Relaxed surfaces of VAg3Se4 (P-43m)

Miller indices refer to the conventional cell with roughly a = 6.1 Å. A slab's termination, or an adsorbate's site, needn't be the most stable one. Unless it was free, the lattice is the bulk crystal's, which may come from another functional.

A (100) slab (18 Ag, 24 Se and 6 V atoms), relaxed in r2SCAN:
48
Lattice="8.721 0 0 0 8.721 0 0 0 33.06" pbc="T T F"
Ag 0 0 7.578
Se 4.36 2.576 8.898
Se 4.36 6.145 8.898
Se 0 2.016 9.049
Se 0 6.705 9.049
Ag 2.272 2.165 10.35
Ag 6.449 2.165 10.35
Ag 2.272 6.556 10.35
Ag 6.449 6.556 10.35
V 0 0 10.41
V 4.36 4.36 10.382
Se 1.94 0 11.741
Se 6.781 0 11.741
Se 2.398 4.36 11.752
Se 6.323 4.36 11.752
Ag 4.36 4.36 13.442
Ag 0 0 13.457
Se 0 1.948 15.157
Se 4.36 2.421 15.157
Se 4.36 6.3 15.157
Se 0 6.773 15.157
V 0 0 16.531
Ag 2.183 2.177 16.53
Ag 6.538 2.177 16.53
V 4.36 4.36 16.529
Ag 2.183 6.544 16.53
Ag 6.538 6.544 16.53
Se 1.94 0 17.903
Se 6.781 0 17.903
Se 2.413 4.36 17.903
Se 6.308 4.36 17.903
Ag 0 0 19.618
Ag 4.36 4.36 19.603
Se 0 1.963 21.307
Se 4.36 2.421 21.319
Se 4.36 6.3 21.319
Se 0 6.758 21.307
V 0 0 22.678
Ag 2.196 2.089 22.71
Ag 6.525 2.089 22.71
V 4.36 4.36 22.65
Ag 2.196 6.632 22.71
Ag 6.525 6.632 22.71
Se 2.344 4.36 24.011
Se 6.377 4.36 24.011
Se 1.785 0 24.162
Se 6.936 0 24.162
Ag 4.36 4.36 25.482

A (100) slab (9 Ag, 12 Se and 3 V atoms), relaxed in r2SCAN with the first 11 atoms held:
24
Lattice="6.1667 0 0 0 6.1667 0 0 0 31.3499" pbc="T T F"
Ag 0 0 11.737
Se 4.793 1.373 13.447
Se 1.373 4.793 13.447
V 0 0 14.82
Ag 3.083 0 14.82
Ag 0 3.083 14.82
Se 1.373 1.373 16.193
Se 4.793 4.793 16.193
Ag 0 0 17.903
Se 4.793 1.373 19.613
Se 1.373 4.793 19.613
Se 4.911 1.256 7.251
Se 1.256 4.911 7.251
Ag 3.083 0 8.612
Ag 0 3.083 8.612
V 0 0 8.712
Se 1.394 1.394 10.055
Se 4.772 4.772 10.055
V 0 0 20.962
Ag 3.083 0 20.991
Ag 0 3.083 20.991
Se 1.419 1.419 22.389
Se 4.747 4.747 22.389
Ag 0 0 23.868

A (111) slab (9 Ag, 12 Se and 3 V atoms), relaxed in r2SCAN with the first 8 atoms held:
24
Lattice="8.721 0 0 4.3605 7.5526 0 0 0 23.4608" pbc="T T F"
Ag 4.36 0 10.84
Ag 2.18 3.776 10.84
Ag 6.541 3.776 10.84
Se 8.721 5.035 11.439
Se 2.418 1.396 11.828
Se 6.303 1.396 11.828
Se 4.36 4.76 11.828
V 4.36 2.518 12.62
Se 0 0 6.78
Ag 8.721 2.22 7.887
Ag 6.283 6.443 7.887
Ag 11.159 6.443 7.887
Se 6.802 3.927 8.254
Se 10.64 3.927 8.254
Se 8.721 7.251 8.254
V 8.721 5.035 9.074
Ag 2.174 1.255 14.405
Ag 6.547 1.255 14.405
Ag 4.36 5.042 14.405
Se 4.36 2.518 14.989
Se 8.721 2.235 15.558
Se 6.296 6.435 15.558
Se 11.146 6.435 15.558
V 0 0 15.887

A (211) slab (15 Ag, 20 Se and 5 V atoms), relaxed in r2SCAN with the first 16 atoms held:
40
Lattice="8.721 0 0 0 10.681 0 0 0 25.8889" pbc="T T F"
Se 4.36 6.328 10.781
V 0 3.56 11.056
Se 0 5.939 11.056
Ag 4.36 8.901 11.056
Ag 2.18 1.78 12.315
Ag 6.541 1.78 12.315
Se 2.418 9.888 12.453
Se 6.303 9.888 12.453
Se 0 2.767 13.299
V 4.36 0 13.574
Se 4.36 2.379 13.574
Ag 0 5.34 13.574
Ag 2.18 8.901 14.833
Ag 6.541 8.901 14.833
Se 1.942 6.328 14.97
Se 6.779 6.328 14.97
Se 2.574 6.318 7.346
Se 6.147 6.318 7.346
Se 0 10.266 7.316
Ag 1.846 8.705 7.905
Ag 6.875 8.705 7.905
Se 4.36 9.48 8.48
V 4.36 7.124 8.555
Ag 0 1.351 9.035
Ag 2.15 5.384 9.707
Ag 6.571 5.384 9.707
Se 1.926 2.778 9.932
Se 6.795 2.778 9.932
Se 4.36 9.888 15.823
Se 0 9.569 16.025
Ag 4.36 1.783 16.096
V 0 7.117 16.06
Ag 2.191 5.321 17.345
Ag 6.53 5.321 17.345
Se 2.412 2.693 17.664
Se 6.309 2.693 17.664
V 4.36 3.663 18.298
Se 0 6.282 18.347
Ag 0 8.781 18.388
Se 4.36 5.886 18.762

A (311) slab (18 Ag, 24 Se and 6 V atoms), relaxed in r2SCAN with the first 19 atoms held:
48
Lattice="8.721 0 0 4.3605 14.4621 0 0 0 25.5128" pbc="T T F"
Se 4.36 11.545 10.796
Se 1.942 4.673 10.999
Se 6.779 4.673 10.999
Ag 4.36 0 11.311
Ag 2.18 7.231 11.311
Ag 6.541 7.231 11.311
V 8.721 5.259 12.241
Se 4.36 8.032 12.452
Se 8.721 7.601 12.655
Se 2.418 0.729 12.858
Se 6.303 0.729 12.858
Ag 2.18 3.287 13.17
Ag 6.541 3.287 13.17
Ag 4.36 10.518 13.17
V 4.36 1.315 14.1
Se 8.721 4.088 14.311
Se 4.36 3.657 14.514
Se 6.303 11.247 14.717
Se 11.139 11.247 14.717
Se 6.935 12.592 7.261
Se 10.507 12.592 7.261
Se 8.721 1.996 7.839
Ag 4.36 7.939 7.86
Ag 1.875 0.4 8.217
Ag 6.846 0.4 8.217
V 8.721 13.157 8.609
Se 4.36 1.036 8.938
Se 6.37 8.663 9.157
Se 11.072 8.663 9.157
Ag 6.537 11.261 9.422
Ag 10.905 11.261 9.422
Ag 8.721 3.446 9.844
V 4.36 9.229 10.405
Se 8.721 11.943 10.687
Ag 8.721 6.569 15.04
Ag 6.438 13.837 15.034
Ag 11.004 13.837 15.034
V 4.36 11.847 15.957
Se 4.36 0.025 16.153
Se 4.36 14.1 16.532
Ag 4.36 2.455 16.715
Se 6.776 7.247 16.723
Se 10.666 7.247 16.723
Ag 6.462 9.875 16.946
Ag 10.98 9.875 16.946
V 8.721 8.098 17.501
Se 4.36 10.876 18.05
Se 8.721 10.182 18.343
